Relaxed point defects in In21Li17O40 (Cm)

Each is one defect in a periodic cell, named by the atoms that it adds and removes. Nearby atoms may have rearranged, and its site needn't be the most stable one. Unless it was free, the lattice is the bulk crystal's, which may come from another functional.

One O vacancy (In21Li17O39, charge +2), loosely relaxed in r2SCAN:
77
Lattice="3.628 0 -7.8339 -10.322 0 -0.0236 -5.161 10.8932 -0.0118" pbc="T T T"
O -1.32 0.004 -7.775
O -6.518 2.137 -7.777
O -1.337 4.346 -7.792
O -6.548 6.566 -7.79
O -1.37 8.717 -7.779
In -11.741 10.868 -7.827
O -4.549 0.022 -6.874
In -4.523 2.205 -6.853
In -4.564 6.573 -6.866
In -9.682 8.677 -6.871
In 0.582 0.016 -6.819
O 0.827 2.182 -6.765
In 0.621 4.338 -6.826
O -4.419 4.385 -6.803
O -9.566 6.492 -6.799
O -4.366 8.71 -6.765
O -2.579 2.182 -5.968
O -7.704 4.369 -5.956
O -2.578 6.496 -5.961
O -2.557 10.886 -5.985
In -2.515 0.018 -5.933
In -2.439 4.352 -5.887
In -7.615 6.548 -5.894
O -7.739 8.741 -5.919
In -7.572 2.224 -5.821
In -2.405 8.647 -5.809
Li -5.61 4.419 -5.268
O -0.522 0.015 -5.001
Li -0.427 2.151 -4.962
O -0.436 4.309 -4.96
O -5.644 6.434 -4.957
Li -10.694 6.521 -4.958
O -10.736 8.497 -4.988
Li -5.538 8.83 -4.962
O -5.613 2.51 -4.908
Li -8.746 4.41 -4.056
Li -8.786 8.912 -4.061
Li -3.523 2.184 -3.994
O -8.312 6.368 -3.852
Li -3.314 6.438 -3.921
O -3.165 0.059 -3.821
O -8.285 2.152 -3.839
O -3.169 4.347 -3.812
O -3.152 8.721 -3.832
Li -13.371 10.823 -3.782
In -1.202 0.035 -2.986
In -6.417 6.705 -2.979
In -6.356 1.957 -2.949
In -1.164 4.34 -2.945
O -11.378 6.504 -2.902
In -11.489 8.705 -2.933
O -6.143 8.763 -2.854
O -11.378 10.809 -2.878
O -0.991 2.189 -2.826
O -4.446 2.242 -2.057
O -4.517 6.401 -2.096
O -9.458 8.712 -2.052
In -4.25 -0.001 -1.964
O 0.766 0.002 -1.997
In -9.333 2.232 -2.013
O -9.52 4.377 -2.02
In -9.414 6.547 -1.997
In -4.168 8.627 -1.991
In -4.082 4.332 -1.891
O -7.371 2.514 -1.112
O -7.407 6.437 -1.091
O -12.588 8.445 -1.059
O -2.12 0.007 -0.984
O -2.134 4.333 -0.991
Li -7.4 8.783 -1.037
Li -1.997 2.185 -0.926
Li -7.637 4.421 -0.87
Li -12.263 6.521 -0.923
Li -5.33 2.201 -0.107
Li -10.487 4.439 -0.105
Li -10.397 8.759 -0.069
Li -5.237 6.423 -0.04

One O vacancy (In21Li17O39), loosely relaxed in r2SCAN:
77
Lattice="3.628 0 -7.8339 -10.322 0 -0.0236 -5.161 10.8932 -0.0118" pbc="T T T"
O -6.518 2.11 -7.777
Li -6.595 4.43 -7.817
O -1.387 4.363 -7.783
O -6.549 6.524 -7.796
Li -1.428 6.462 -7.802
O -1.357 8.777 -7.765
O -6.5 10.891 -7.81
In 0.598 4.34 -6.858
In -4.562 6.547 -6.87
In -4.494 2.138 -6.841
O 0.791 2.17 -6.778
O -4.438 4.359 -6.816
O -9.602 6.529 -6.828
O -4.369 8.718 -6.787
In -9.652 8.756 -6.85
In -4.638 10.89 -6.821
O -7.734 4.368 -5.976
O -2.573 6.522 -5.962
In -7.786 10.891 -5.989
O -2.602 10.891 -5.991
O -2.51 2.213 -5.91
In -2.45 4.373 -5.893
In -7.614 6.519 -5.905
O -7.666 8.677 -5.92
In -7.587 2.232 -5.826
In -2.425 8.657 -5.811
O -0.615 -0.001 -5.043
Li -0.491 2.174 -4.992
O -5.594 2.373 -4.987
O -0.468 4.339 -4.976
O -5.63 6.549 -4.989
O -10.754 8.518 -4.998
Li -5.659 8.713 -5.007
Li -5.461 4.374 -4.922
Li -10.617 6.521 -4.932
Li -3.422 2.164 -3.966
Li -8.583 8.728 -3.977
Li -8.36 4.416 -3.869
O -3.196 4.369 -3.856
O -8.358 6.519 -3.868
Li -3.198 6.473 -3.856
O -8.293 2.103 -3.842
O -3.13 8.788 -3.828
O -8.341 10.892 -3.83
Li -8.089 -0.001 -3.746
In -6.369 6.548 -2.953
In -6.383 10.891 -3.042
O -6.243 -0.001 -2.899
In -6.321 2.135 -2.929
In -1.206 4.343 -2.94
O -6.255 4.361 -2.897
O -11.414 6.529 -2.91
O -6.187 8.719 -2.858
In -11.482 8.757 -2.942
O -1.027 2.172 -2.843
In -9.345 2.232 -2.018
O -4.332 2.175 -2.01
O -9.552 4.368 -2.035
In -4.272 4.361 -1.98
In -9.432 6.529 -1.993
O -4.392 6.521 -2.025
O -9.493 8.715 -2.024
In -4.185 8.656 -2.007
In -9.453 10.892 -2.004
O -4.434 10.891 -2.024
Li -2.293 2.229 -1.061
O -2.287 4.328 -1.059
O -7.449 6.563 -1.071
O -12.579 8.523 -1.055
Li -7.452 8.66 -1.071
O -7.418 2.366 -1.045
Li -7.284 4.372 -0.983
Li -12.442 6.52 -0.991
O -7.288 10.89 -0.995
Li -5.239 2.158 -0.056
Li -10.401 8.73 -0.067
In -5.266 10.89 -0.062

One O vacancy (In21Li17O39, charge +1, atomic moments summing to 0.6 μB), loosely relaxed in r2SCAN:
77
Lattice="3.628 0 -7.8339 -10.322 0 -0.0236 -5.161 10.8932 -0.0118" pbc="T T T"
O -6.478 2.074 -7.76
O -1.389 4.336 -7.779
Li -6.643 4.473 -7.837
Li -1.476 6.417 -7.822
O -6.552 6.554 -7.791
O -6.517 10.891 -7.789
O -1.317 8.817 -7.748
In -4.514 2.268 -6.851
In 0.607 4.314 -6.86
In -4.555 6.574 -6.871
In -9.674 8.624 -6.862
O 0.814 2.157 -6.775
O -4.425 4.408 -6.8
O -9.587 6.482 -6.813
O -4.347 8.732 -6.787
In -4.628 10.891 -6.827
O -7.715 4.359 -5.989
O -2.554 6.531 -5.978
O -7.733 8.725 -5.956
O -2.582 10.892 -6
O -2.573 2.165 -5.944
In -2.436 4.38 -5.885
In -7.596 6.511 -5.896
In -7.666 10.892 -5.934
In -7.571 2.227 -5.821
In -2.409 8.663 -5.809
O -0.539 -0.001 -5.005
O -5.572 2.359 -4.988
O -0.466 4.298 -4.973
O -5.627 6.591 -4.985
O -10.733 8.532 -4.999
Li -0.385 2.186 -4.929
Li -5.45 4.394 -4.891
Li -10.609 6.496 -4.9
Li -5.547 8.703 -4.942
Li -3.482 2.158 -3.981
Li -8.643 8.732 -3.992
Li -8.353 4.41 -3.867
O -3.199 4.362 -3.864
O -8.362 6.528 -3.876
Li -3.189 6.48 -3.854
O -8.339 10.891 -3.854
O -8.296 2.117 -3.841
O -3.134 8.773 -3.829
Li -13.272 10.891 -3.761
In -6.373 6.56 -2.951
In -6.385 10.891 -3.027
In -6.325 2.135 -2.931
In -1.21 4.33 -2.937
O -6.254 4.365 -2.906
O -11.416 6.526 -2.918
In -11.486 8.755 -2.943
O -11.413 10.892 -2.907
O -1.019 2.163 -2.833
O -6.18 8.727 -2.846
In -9.342 2.232 -2.013
O -4.337 2.169 -2.014
O -9.561 4.368 -2.017
In -4.274 4.361 -1.984
In -9.436 6.528 -1.995
O -4.399 6.522 -2.006
O -9.497 8.721 -2.026
In -4.18 8.659 -2
In -9.465 10.892 -2.006
O -4.43 10.892 -2.01
Li -2.347 2.228 -1.098
O -2.291 4.328 -1.065
O -7.453 6.562 -1.078
Li -7.51 8.661 -1.11
O -7.412 2.366 -1.032
Li -7.281 4.402 -1.008
Li -12.44 6.487 -1.021
O -12.572 8.525 -1.043
O -7.329 10.891 -1.016
Li -5.288 2.169 -0.087
Li -10.45 8.722 -0.1
In -5.336 10.892 -0.096
